Relaxed structures from a DFT study of these cases:
- MoOCl4 adsorbed on a full inhibitor layer of butylphosphonic acid (bound by BuPO3H2 → PC4H10O3* + ½ H2; 5.6 per nm²) on bare TiN(100)
- the reaction MoOCl4 → MoOCl3* + Cl* at a full inhibitor layer of butylphosphonic acid (bound by BuPO3H2 → PC4H10O3* + ½ H2; 5.6 per nm²) on bare TiN(100)
- the reaction [C4H9O3P]H* + MoOCl4 → [C4H9O3P]MoOCl3* + HCl at a full inhibitor layer of butylphosphonic acid (bound by BuPO3H2 → PC4H10O3* + ½ H2; 5.6 per nm²) on bare TiN(100)
- MoOCl4 adsorbed on a full inhibitor layer of butylphosphonic acid (bound by BuPO3H2 → PC4H10O3* + ½ H2; 5.6 per nm²), less one molecule per cell, on bare TiN(100)
- the reaction MoOCl4 → MoOCl3* + Cl* at a full inhibitor layer of butylphosphonic acid (bound by BuPO3H2 → PC4H10O3* + ½ H2; 5.6 per nm²), less one molecule per cell, on bare TiN(100)
- the reaction [C4H9O3P]H* + MoOCl4 → [C4H9O3P]MoOCl3* + HCl at a full inhibitor layer of butylphosphonic acid (bound by BuPO3H2 → PC4H10O3* + ½ H2; 5.6 per nm²), less one molecule per cell, on bare TiN(100)

They can include metastable forms and reference structures, such as a clean host or a free molecule. Learned potentials proposed many of the starting structures, and made any amorphous part.

A slab (C36Cl3H89MoN80O28P9Ti80, net moment 2.8 μB), relaxed in r2SCAN+rVV10 with the first 80 atoms held:
326
Lattice="13.3585 0 0 0 13.3585 0 0 0 30" pbc="T T F"
N 0 0 6
N 6.679 0 6
Ti 4.676 0.668 6
Ti 11.355 0.668 6
N 2.672 1.336 6
N 9.351 1.336 6
Ti 0.668 2.004 6
Ti 7.347 2.004 6
N 5.343 2.672 6
N 12.023 2.672 6
Ti 3.34 3.34 6
Ti 10.019 3.34 6
N 1.336 4.008 6
N 8.015 4.008 6
Ti 6.011 4.676 6
Ti 12.691 4.676 6
N 4.008 5.343 6
N 10.687 5.343 6
Ti 2.004 6.011 6
Ti 8.683 6.011 6
N 0 6.679 6
N 6.679 6.679 6
Ti 4.676 7.347 6
Ti 11.355 7.347 6
N 2.672 8.015 6
N 9.351 8.015 6
Ti 0.668 8.683 6
Ti 7.347 8.683 6
N 5.343 9.351 6
N 12.023 9.351 6
Ti 3.34 10.019 6
Ti 10.019 10.019 6
N 1.336 10.687 6
N 8.015 10.687 6
Ti 6.011 11.355 6
Ti 12.691 11.355 6
N 4.008 12.023 6
N 10.687 12.023 6
Ti 2.004 12.691 6
Ti 8.683 12.691 6
Ti 0 0 8.112
Ti 6.679 0 8.112
N 4.676 0.668 8.112
N 11.355 0.668 8.112
Ti 2.672 1.336 8.112
Ti 9.351 1.336 8.112
N 0.668 2.004 8.112
N 7.347 2.004 8.112
Ti 5.343 2.672 8.112
Ti 12.023 2.672 8.112
N 3.34 3.34 8.112
N 10.019 3.34 8.112
Ti 1.336 4.008 8.112
Ti 8.015 4.008 8.112
N 6.011 4.676 8.112
N 12.691 4.676 8.112
Ti 4.008 5.343 8.112
Ti 10.687 5.343 8.112
N 2.004 6.011 8.112
N 8.683 6.011 8.112
Ti 0 6.679 8.112
Ti 6.679 6.679 8.112
N 4.676 7.347 8.112
N 11.355 7.347 8.112
Ti 2.672 8.015 8.112
Ti 9.351 8.015 8.112
N 0.668 8.683 8.112
N 7.347 8.683 8.112
Ti 5.343 9.351 8.112
Ti 12.023 9.351 8.112
N 3.34 10.019 8.112
N 10.019 10.019 8.112
Ti 1.336 10.687 8.112
Ti 8.015 10.687 8.112
N 6.011 11.355 8.112
N 12.691 11.355 8.112
Ti 4.008 12.023 8.112
Ti 10.687 12.023 8.112
N 2.004 12.691 8.112
N 8.683 12.691 8.112
Ti 4.675 0.67 10.226
Ti 11.361 0.669 10.213
N 9.353 1.337 10.247
Ti 0.668 2.014 10.226
Ti 7.345 2 10.221
Ti 3.342 3.342 10.225
Ti 10.013 3.348 10.229
Ti 6.01 4.669 10.227
Ti 12.685 4.689 10.233
Ti 1.996 6.014 10.239
Ti 8.691 6.019 10.229
N 6.683 6.68 10.245
Ti 4.675 7.342 10.227
Ti 11.351 7.356 10.225
N 9.351 8.017 10.228
Ti 0.666 8.668 10.226
Ti 7.359 8.692 10.219
Ti 3.337 10.016 10.226
Ti 10.019 10.014 10.212
Ti 6.017 11.344 10.218
Ti 12.694 11.355 10.217
Ti 2.008 12.685 10.216
Ti 8.682 12.687 10.22
N 0.006 0.003 10.252
N 2.671 1.336 10.254
N 5.343 2.67 10.26
N 12.021 2.679 10.256
N 1.334 4.013 10.259
N 8.013 4.009 10.265
N 4.004 5.343 10.265
N 10.684 5.348 10.268
N 13.354 6.679 10.277
N 2.671 8.013 10.262
N 5.344 9.346 10.26
N 12.027 9.355 10.262
N 1.336 10.681 10.258
N 8.019 10.69 10.267
N 4.013 12.02 10.256
N 10.69 12.023 10.252
N 6.678 13.355 10.254
N 10.039 10.034 12.243
N 4.667 0.678 12.298
N 11.372 0.652 12.259
Ti 9.354 1.331 12.338
N 0.661 2.022 12.296
N 7.351 1.982 12.293
N 3.345 3.321 12.286
N 10.003 3.361 12.308
N 6.004 4.679 12.304
N 12.681 4.673 12.318
N 1.981 6.029 12.317
N 8.683 6 12.287
Ti 6.695 6.668 12.33
N 4.681 7.325 12.279
N 11.362 7.374 12.254
N 0.67 8.658 12.284
N 7.337 8.714 12.273
N 3.334 10.028 12.293
N 6.026 11.324 12.277
N 12.693 11.377 12.286
N 2.016 12.667 12.274
N 8.679 12.704 12.284
Ti 0.004 0.007 12.355
Ti 6.682 0.002 12.375
Ti 2.683 1.336 12.374
Ti 5.341 2.672 12.376
Ti 12.03 2.685 12.379
Ti 1.333 4.016 12.368
Ti 7.995 3.986 12.386
Ti 4.024 5.334 12.409
Ti 10.649 5.35 12.403
Ti 2.669 8.004 12.376
Ti 5.361 9.345 12.407
Ti 12.035 9.359 12.421
Ti 1.349 10.687 12.395
Ti 4.001 12.015 12.363
Ti 10.703 12.025 12.397
Ti 13.325 6.682 12.479
Ti 9.37 8.072 12.526
Ti 8.011 10.693 12.457
O 2.513 1.184 14.333
O 11.857 2.527 14.33
O 9.383 8.108 14.256
O 5.161 9.21 14.347
O 1.189 10.519 14.34
O 10.538 11.909 14.328
O 6.485 13.194 14.327
O 0.221 0.084 14.411
O 9.602 1.34 14.352
O 7.818 3.796 14.444
O 1.523 4.079 14.423
O 3.801 5.203 14.366
O 10.657 5.614 14.445
O 12.985 6.643 14.437
O 2.879 8.078 14.428
O 12.241 9.471 14.377
O 8.281 10.771 14.419
O 4.208 12.057 14.415
O 5.508 2.755 14.476
Cl 6.86 6.742 14.7
H 8.898 0.237 15.2
P 1.331 0.795 15.212
P 10.67 2.089 15.176
P 2.614 4.809 15.237
P 3.994 8.781 15.233
P 13.339 10.134 15.207
P 9.353 11.512 15.227
H 12.964 12.24 15.249
P 5.317 12.773 15.211
H 4.848 1.502 15.287
H 0.904 2.885 15.263
P 6.648 3.328 15.328
H 9.218 3.682 15.251
P 11.821 6.199 15.336
H 2.17 6.894 15.317
H 3.546 10.86 15.307
O 9.963 3.318 15.8
Mo 9.094 6.94 15.755
O 8.758 12.833 15.829
O 4.737 0.707 15.88
O 0.78 2.099 15.874
O 2.01 6.096 15.894
O 3.432 10.077 15.914
O 12.834 11.464 15.866
H 7.284 1.198 16.217
H 13.125 4.363 16.16
O 6.063 4.522 16.164
H 4.631 6.754 16.237
O 11.118 7.297 16.154
H 11.406 0.15 16.314
H 3.274 2.799 16.253
H 0.513 8.112 16.321
H 6.063 10.784 16.255
H 1.963 12.145 16.283
H 10.06 9.645 16.523
C 11.26 1.193 16.606
C 7.216 2.209 16.615
C 3.156 3.821 16.621
C 12.334 4.993 16.56
C 4.542 7.78 16.601
C 0.485 9.162 16.622
C 5.878 11.805 16.604
C 1.859 13.181 16.613
H 11.442 4.377 16.662
H 6.787 4.938 16.703
C 9.972 10.717 16.699
H 2.864 0.194 16.824
H 12.252 1.614 16.78
H 8.228 2.541 16.843
H 4.16 4.193 16.826
H 5.567 8.114 16.792
H 1.515 9.479 16.798
H 10.987 11.109 16.766
H 6.858 12.23 16.831
Cl 7.945 8.345 17.241
Cl 8.68 5.265 17.534
H 4.004 11.449 17.639
H 9.459 0.823 17.741
H 5.359 1.967 17.712
H 1.315 3.515 17.729
H 2.703 7.508 17.723
H 0.001 12.895 17.686
H 12.053 8.866 17.791
C 10.424 1.31 17.881
C 6.391 2.257 17.907
C 2.337 3.847 17.91
C 12.663 5.558 17.944
C 3.729 7.842 17.892
C 13.027 9.346 17.906
H 8.186 10.724 17.919
C 4.997 11.842 17.856
C 1.004 13.275 17.876
H 0.354 5.858 17.99
C 9.226 11.032 17.998
H 10.223 2.365 18.091
H 12.063 6.453 18.126
H 12.843 10.411 18.078
H 0.901 0.966 18.17
H 3.673 8.876 18.248
H 9.227 12.112 18.171
H 4.866 12.882 18.174
H 6.371 3.282 18.285
H 2.282 4.872 18.289
H 3.093 1.94 18.546
H 7.117 0.344 18.596
H 4.474 5.946 18.574
H 5.845 10.026 18.637
H 1.798 11.453 18.679
H 12.896 3.61 18.85
H 11.36 12.992 18.844
H 0.672 7.731 18.911
H 10.037 9.278 18.931
C 6.98 1.36 18.988
C 2.986 2.95 18.961
H 11.285 4.293 18.978
C 12.35 4.542 19.039
C 4.374 6.967 18.963
C 5.613 11.037 18.995
C 1.636 12.484 19.015
C 11.149 0.686 19.066
H 5.397 7.315 19.147
C 0.396 8.768 19.117
H 12.124 1.172 19.183
H 7.977 1.726 19.242
H 4.005 3.304 19.15
C 9.867 10.327 19.189
H 2.631 12.891 19.226
H 1.341 9.305 19.262
H 6.573 11.482 19.272
H 10.853 10.765 19.379
H 5.114 0.953 20.021
H 3.758 10.492 19.986
H 1.194 2.538 20.117
H 2.565 6.571 20.094
H 13.169 12.062 20.105
C 6.12 1.32 20.243
C 4.718 10.959 20.224
H 9.418 0.265 20.303
C 2.217 2.89 20.271
C 3.578 6.949 20.26
H 11.981 8.295 20.267
H 8.082 9.842 20.305
C 0.801 12.485 20.286
C 10.374 0.787 20.371
C 12.671 5.067 20.43
C 12.927 8.825 20.393
C 9.013 10.395 20.447
H 0.351 5.403 20.496
H 10.166 1.831 20.622
H 4.508 11.953 20.625
H 0.662 0.141 20.666
H 6.016 2.318 20.676
H 2.158 3.876 20.737
H 12.035 5.919 20.676
H 3.485 7.955 20.678
H 12.692 9.854 20.67
H 8.755 11.427 20.703
H 6.553 0.668 21.004
H 2.7 2.215 20.981
H 4.052 6.317 21.013
H 5.188 10.372 21.016
H 1.277 11.895 21.072
H 10.935 0.347 21.198
H 12.52 4.304 21.196
H 0.101 8.367 21.229
H 9.533 9.961 21.303
